Relaxed structures: P-3m1 TiSe2(0001) on Cc Cu2GeS3(010)

10 cells of TiSe2(0001) on 3 of Cu2GeS3(010), with [1-100] along [001]; the film is strained by +4.6% and +2.3% in the plane and −1.8% along its normal. The learned potential PET-MAD placed the film on the substrate, for up to three pairs of terminations. DFT then relaxed up to 6 Å on each side of the interface, with the rest of the substrate held and the rest of the film rigid, and the same atoms of each slab alone.

The interface (48 Cu, 24 Ge, 72 S, 40 Se and 20 Ti atoms), relaxed in r2SCAN+rVV10:
204
Lattice="2.0957 6.0674 0 -17.106 6.0674 0 0 0 46.08" pbc="T T F"
S -14.855 5.29 6.725
S -8.454 5.29 6.725
S -2.054 5.29 6.725
S -6.32 2.336 6.818
S 0.081 2.336 6.818
S -10.624 8.403 6.818
Ge -8.184 3.259 7.406
Ge -1.783 3.259 7.406
Ge -12.488 9.326 7.406
Cu -16.68 6.306 7.513
Cu -10.279 6.306 7.513
Cu -3.878 6.307 7.513
Cu -13.936 6.007 8.716
Cu -7.535 6.007 8.716
Cu -1.135 6.007 8.716
S -3.148 2.242 8.774
Cu -5.318 2.986 8.796
S -13.853 8.309 8.774
S -7.453 8.309 8.774
Cu -16.023 9.053 8.796
Cu -9.623 9.053 8.796
S -11.741 5.287 8.867
S -5.34 5.287 8.867
S 1.06 5.287 8.867
Ge -10.624 5.94 10.645
Ge -4.224 5.94 10.645
Ge -14.929 12.007 10.645
S 0.01 2.219 10.692
Cu -8.548 3.042 10.676
Cu -2.147 3.042 10.676
S -14.905 5.325 10.675
S -8.504 5.325 10.675
S -2.104 5.326 10.675
S -10.695 8.287 10.692
S -4.294 8.287 10.692
Cu -12.853 9.11 10.676
S -11.753 5.258 12.543
S -5.353 5.258 12.543
S 1.048 5.258 12.543
S -3.15 2.277 12.564
Ge -5.261 2.917 12.598
Cu -13.905 6.067 12.572
Cu -7.505 6.067 12.572
Cu -1.104 6.067 12.572
S -13.855 8.344 12.564
S -7.455 8.344 12.564
Ge -15.967 8.985 12.598
Ge -9.566 8.985 12.598
S -6.377 2.263 14.384
S 0.023 2.263 14.384
Cu -8.52 3.032 14.437
Cu -2.119 3.032 14.437
S -14.93 5.297 14.445
S -8.53 5.297 14.445
S -2.129 5.297 14.445
Cu -17.073 6.066 14.392
Cu -10.672 6.066 14.392
Cu -4.272 6.066 14.392
S -10.682 8.33 14.384
Cu -12.825 9.099 14.437
Ge -13.814 5.951 16.231
Ge -7.414 5.951 16.231
Ge -1.013 5.951 16.231
S -3.2 2.224 16.286
Cu -5.352 3.033 16.257
Cu 1.048 3.033 16.257
S -11.703 5.311 16.264
S -5.302 5.311 16.264
S 1.099 5.311 16.264
S -13.906 8.292 16.286
S -7.505 8.292 16.286
Cu -9.657 9.101 16.257
S -6.35 2.277 18.149
S 0.051 2.277 18.149
S -8.553 5.258 18.128
S -2.153 5.258 18.128
S -10.655 8.344 18.149
S -12.858 11.325 18.128
Cu 0 -0.001 18.157
Ge -2.061 2.917 18.182
Cu -10.705 6.067 18.157
Cu -4.304 6.067 18.157
Ge -12.767 8.985 18.182
Ge -6.366 8.985 18.182
S -3.177 2.263 19.969
Cu -5.32 3.032 20.022
S -11.73 5.297 20.03
S -5.329 5.297 20.03
S 1.071 5.297 20.03
Cu -13.873 6.066 19.976
Cu -7.472 6.066 19.976
Cu -1.071 6.066 19.976
S -13.882 8.33 19.969
S -7.482 8.33 19.969
Cu -16.025 9.099 20.022
Cu -9.624 9.099 20.022
Cu -8.553 3.033 21.842
Cu -2.152 3.033 21.842
S -14.903 5.311 21.849
S -8.502 5.311 21.849
S -2.102 5.311 21.849
Ge -10.614 5.951 21.816
Ge -4.214 5.951 21.816
Cu -12.858 9.101 21.842
Ge -14.919 12.018 21.816
S 0 2.224 21.871
S -10.706 8.292 21.871
S -4.305 8.292 21.871
S -3.136 2.276 23.743
S -11.747 5.257 23.713
S -5.329 5.251 23.728
S 1.04 5.263 23.715
Cu -13.904 6.081 23.74
Cu -7.486 6.065 23.734
S -7.448 8.345 23.72
S -13.854 8.359 23.724
Ge -5.248 2.903 23.76
Cu -1.13 6.064 23.79
Ge -15.973 8.987 23.766
Ge -9.56 8.979 23.751
S -0.01 2.281 25.542
S -10.692 8.343 25.534
S -4.286 8.305 25.532
S -8.528 5.281 25.607
Cu -4.213 6.021 25.636
Cu -17.095 6.078 25.592
Cu -10.667 6.068 25.609
Cu -6.429 9.079 25.631
S -12.854 11.368 25.607
Cu -2.164 3.066 25.662
S -2.067 5.316 25.74
Cu -12.849 9.091 25.651
Cu -4.947 3.204 26.944
Cu -15.689 9.344 26.945
Cu -9.24 9.317 26.935
Ge -13.565 6.315 26.966
Ge -7.15 6.261 27.002
S -5.271 5.321 27.526
S -11.688 5.362 27.517
S 1.174 5.399 27.529
Ge -0.893 6.17 27.478
S -3.042 2.299 27.594
S -7.355 8.346 27.573
S -13.798 8.383 27.585
Se -1.473 5.764 30.269
Se -0.754 2.096 30.393
Se -4.319 3.405 30.447
Se -4.986 7.053 30.495
Se -15.069 10.549 30.533
Se -7.73 4.61 30.553
Se -14.459 6.917 30.6
Se -11.706 9.384 30.626
Se -11.083 5.767 30.705
Se -8.378 8.219 30.679
Ti -2.156 3.651 31.821
Ti 0.621 6.151 31.84
Ti -2.922 7.477 31.856
Ti -5.564 5.019 31.997
Ti -15.814 8.563 31.989
Ti -8.985 6.19 32.136
Ti -12.4 7.372 32.121
Ti -6.303 8.671 32.061
Ti -13.105 11.003 32.092
Ti -9.716 9.835 32.168
Se -2.863 1.711 33.279
Se -0.175 4.184 33.321
Se -3.455 5.397 33.312
Se -6.238 2.962 33.438
Se -16.619 6.584 33.443
Se -6.907 6.599 33.529
Se -13.852 8.999 33.541
Se -9.674 4.164 33.592
Se -13.166 5.372 33.601
Se -10.392 7.808 33.614
Se -0.796 2.153 36.514
Se -4.217 3.367 36.514
Se -7.638 4.58 36.514
Se -11.059 5.793 36.514
Se -1.458 5.793 36.514
Se -14.48 7.007 36.514
Se -4.88 7.007 36.514
Se -8.301 8.22 36.514
Se -11.722 9.434 36.514
Se -15.143 10.647 36.514
Ti -2.157 3.764 37.989
Ti -5.578 4.977 37.989
Ti -8.999 6.191 37.989
Ti 0.602 6.191 37.989
Ti -12.42 7.404 37.989
Ti -2.819 7.404 37.989
Ti -15.841 8.618 37.989
Ti -6.241 8.618 37.989
Ti -9.662 9.831 37.989
Ti -13.083 11.045 37.989
Se -2.844 1.758 39.459
Se -6.265 2.972 39.459
Se -9.686 4.185 39.459
Se -0.086 4.185 39.459
Se -13.107 5.399 39.459
Se -3.507 5.399 39.459
Se -16.529 6.612 39.459
Se -6.928 6.612 39.459
Se -10.349 7.826 39.459
Se -13.77 9.039 39.459

The strained slab of P-3m1 TiSe2(0001) alone (40 Se and 20 Ti atoms), relaxed in r2SCAN+rVV10:
60
Lattice="2.0957 6.0674 0 -17.106 6.0674 0 0 0 22.4" pbc="T T F"
Se -0.817 2.119 6.715
Se -4.238 3.332 6.716
Se -7.66 4.544 6.716
Se -11.082 5.758 6.716
Se -1.5 5.767 6.718
Se -14.502 6.972 6.715
Se -4.921 6.979 6.719
Se -8.344 8.192 6.719
Se -11.765 9.406 6.718
Se -15.185 10.62 6.717
Ti -2.264 3.783 8.194
Ti -5.686 4.998 8.194
Ti -9.107 6.212 8.195
Ti 0.622 6.169 8.188
Ti -12.528 7.423 8.195
Ti -2.8 7.378 8.19
Ti -15.947 8.641 8.194
Ti -6.221 8.593 8.19
Ti -9.643 9.807 8.19
Ti -13.064 11.02 8.189
Se -2.885 1.741 9.661
Se -6.307 2.953 9.661
Se -9.728 4.165 9.661
Se -0.109 4.161 9.663
Se -13.149 5.38 9.662
Se -3.53 5.373 9.664
Se -16.57 6.595 9.66
Se -6.952 6.585 9.664
Se -10.374 7.799 9.664
Se -13.794 9.014 9.664
Se -0.806 2.153 12.67
Se -4.227 3.367 12.67
Se -7.648 4.58 12.67
Se -11.069 5.794 12.67
Se -1.468 5.794 12.67
Se -14.49 7.007 12.67
Se -4.89 7.007 12.67
Se -8.311 8.221 12.67
Se -11.732 9.434 12.67
Se -15.153 10.648 12.67
Ti -2.167 3.764 14.145
Ti -5.588 4.977 14.145
Ti -9.009 6.191 14.145
Ti 0.592 6.191 14.145
Ti -12.43 7.404 14.145
Ti -2.829 7.404 14.145
Ti -15.851 8.618 14.145
Ti -6.25 8.618 14.145
Ti -9.672 9.831 14.145
Ti -13.093 11.045 14.145
Se -2.854 1.758 15.615
Se -6.275 2.972 15.615
Se -9.696 4.185 15.615
Se -0.096 4.185 15.615
Se -13.117 5.399 15.615
Se -3.517 5.399 15.615
Se -16.539 6.612 15.615
Se -6.938 6.612 15.615
Se -10.359 7.826 15.615
Se -13.78 9.039 15.615
